Relaxed surfaces of SnAg6Zn (Pmm2)

Miller indices refer to the conventional cell with roughly a = 5.9 Å, b = 4.7 Å, c = 5.1 Å. A slab's termination, or an adsorbate's site, needn't be the most stable one. Unless it was free, the lattice is the bulk crystal's, which may come from another functional.

A (010) slab (12 Ag, 2 Sn and 2 Zn atoms), relaxed in RPBE with the first 8 atoms held:
16
Lattice="5.2378 0 0 0 6.0005 0 0 0 21.6783" pbc="T T F"
Sn 0.016 0 5.749
Ag 2.64 1.517 5.983
Ag 0.067 3 6.01
Ag 2.64 4.483 5.983
Ag 1.763 0 8.376
Ag 4.338 1.543 8.376
Zn 1.759 3 8.376
Ag 4.338 4.458 8.376
Ag 2.624 1.543 10.766
Ag 0.044 3 10.785
Ag 2.624 4.457 10.766
Sn 0 0 10.876
Zn 1.793 3 13.182
Ag 1.738 0 13.306
Ag 4.332 1.541 13.289
Ag 4.332 4.459 13.289

A (010) slab with CO added as an adsorbate (12 Ag, 1 C, 1 O, 2 Sn and 2 Zn atoms), relaxed in RPBE with the first 8 atoms held:
18
Lattice="5.2378 0 0 0 6.0005 0 0 0 21.6783" pbc="T T F"
Ag 1.731 0 5.881
Ag 4.339 1.533 5.897
Ag 4.339 4.467 5.897
Zn 1.801 3 5.97
Sn 5.227 0 8.376
Ag 2.618 1.55 8.376
Ag 0.056 3 8.376
Ag 2.618 4.45 8.376
Zn 1.8 3.036 10.739
Ag 4.391 1.544 10.757
Ag 4.255 4.536 10.851
Ag 1.687 5.934 10.868
Ag 0.148 3.096 13.046
Ag 2.687 1.598 13.086
Sn 0.062 0.163 13.378
Ag 2.724 4.559 13.397
C 2.695 4.264 15.626
O 2.704 4.034 16.749

A (010) slab with CO added as an adsorbate (12 Ag, 1 C, 1 O, 2 Sn and 2 Zn atoms), relaxed in RPBE with the first 8 atoms held:
18
Lattice="5.2378 0 0 0 6.0005 0 0 0 21.6783" pbc="T T F"
Sn 0.016 0 5.749
Ag 2.64 1.517 5.983
Ag 0.067 3 6.01
Ag 2.64 4.483 5.983
Ag 1.763 0 8.376
Ag 4.338 1.543 8.376
Zn 1.759 3 8.376
Ag 4.338 4.458 8.376
Ag 2.606 1.6 10.697
Ag 0.033 3.075 10.787
Sn 5.214 0.028 10.891
Ag 2.653 4.531 10.861
Zn 1.697 3.044 13.118
Ag 1.723 0.201 13.239
Ag 4.283 1.693 13.201
Ag 4.3 4.581 13.416
C 4.325 4.584 15.608
O 4.389 4.412 16.74

A (010) slab with CO added as an adsorbate (12 Ag, 1 C, 1 O, 2 Sn and 2 Zn atoms), relaxed in RPBE with the first 8 atoms held:
18
Lattice="5.2378 0 0 0 6.0005 0 0 0 21.6783" pbc="T T F"
Sn 0.016 0 5.749
Ag 2.64 1.517 5.983
Ag 0.067 3 6.01
Ag 2.64 4.483 5.983
Ag 1.763 0 8.376
Ag 4.338 1.543 8.376
Zn 1.759 3 8.376
Ag 4.338 4.458 8.376
Ag 2.636 1.564 10.719
Ag 0.099 2.994 10.795
Ag 2.627 4.476 10.796
Sn 5.232 5.98 10.858
Zn 1.998 2.948 13.086
Ag 1.782 0.107 13.221
Ag 4.354 1.495 13.254
Ag 4.344 4.481 13.298
C 0.939 3.588 14.792
O 0.838 3.669 15.951
